Relaxed surfaces of Cu2CdSnTe4 (I-42m)

Miller indices refer to the conventional cell with roughly a = 6.3 Å, c = 12.5 Å. A slab's termination, or an adsorbate's site, needn't be the most stable one. Unless it was free, the lattice is the bulk crystal's, which may come from another functional.

A (001) slab (3 Cd, 6 Cu, 3 Sn and 12 Te atoms), relaxed in r2SCAN+rVV10:
24
Lattice="6.1637 0 0 0 6.1637 0 0 0 32.6141" pbc="T T F"
Te 1.749 1.422 8.304
Cu 0 3.082 8.315
Te 4.415 4.742 8.304
Cd 0 0 10.036
Sn 3.082 3.082 10.11
Te 4.635 1.551 11.853
Te 1.529 4.613 11.853
Cu 3.082 0 13.178
Cu 0 3.082 13.214
Te 1.535 1.526 14.546
Te 4.629 4.638 14.546
Sn 0 0 16.307
Cd 3.082 3.082 16.307
Te 4.629 1.526 18.068
Te 1.535 4.638 18.068
Cu 3.082 0 19.436
Cu 0 3.082 19.4
Te 1.529 1.551 20.761
Te 4.635 4.613 20.761
Sn 3.082 3.082 22.504
Cd 0 0 22.578
Te 4.415 1.422 24.31
Cu 0 3.082 24.299
Te 1.749 4.742 24.31

A (110) slab (3 Cd, 6 Cu, 3 Sn and 12 Te atoms), relaxed in r2SCAN+rVV10 with the first 8 atoms held:
24
Lattice="7.4792 0 0 -2.3996 7.0838 0 0 0 25.3051" pbc="T T F"
Te 6.096 0.992 11.548
Cu 3.74 0 11.578
Cu -1.2 3.542 11.578
Te 1.157 4.534 11.607
Cd 0 0 13.757
Te 2.67 0.803 13.757
Sn 2.54 3.542 13.757
Te 5.176 4.297 13.757
Te 1.109 4.568 6.812
Te 6.168 0.94 7.049
Cu -0.837 3.324 7.705
Cu 1.663 6.81 7.705
Cd 2.331 3.691 9.101
Sn 7.462 0.012 9.29
Te 2.643 0.856 9.433
Te 5.117 4.306 9.433
Cu 3.747 0.053 15.986
Te 6.148 0.954 16.027
Cu 6.232 3.518 15.986
Te 1.137 4.548 15.963
Cd 2.995 3.216 17.617
Te 2.689 0.568 18.258
Te 5.404 4.354 18.258
Sn 7.35 0.093 18.515

A (001) slab (4 Cd, 8 Cu, 4 Sn and 16 Te atoms), relaxed in r2SCAN+rVV10 with the first 10 atoms held:
32
Lattice="6.1637 0 0 0 6.1637 0 0 0 38.6921" pbc="T T F"
Sn 0 0 16.307
Cd 3.082 3.082 16.307
Te 4.643 1.52 18.009
Te 1.52 4.643 18.009
Cu 3.082 0 19.346
Cu 0 3.082 19.346
Te 1.562 1.562 20.683
Te 4.602 4.602 20.683
Cd 0 0 22.385
Sn 3.082 3.082 22.385
Te 1.749 1.422 8.304
Cu 0 3.082 8.315
Te 4.415 4.742 8.304
Cd 0 0 10.036
Sn 3.082 3.082 10.11
Te 4.635 1.551 11.853
Te 1.529 4.613 11.853
Cu 3.082 0 13.178
Cu 0 3.082 13.214
Te 1.535 1.526 14.546
Te 4.629 4.638 14.546
Te 4.617 1.556 24.146
Te 1.547 4.608 24.146
Cu 3.082 0 25.478
Cu 0 3.082 25.514
Te 1.553 1.531 26.839
Te 4.611 4.633 26.839
Sn 0 0 28.582
Cd 3.082 3.082 28.656
Cu 3.082 0 30.377
Te 4.831 1.66 30.388
Te 1.333 4.503 30.388
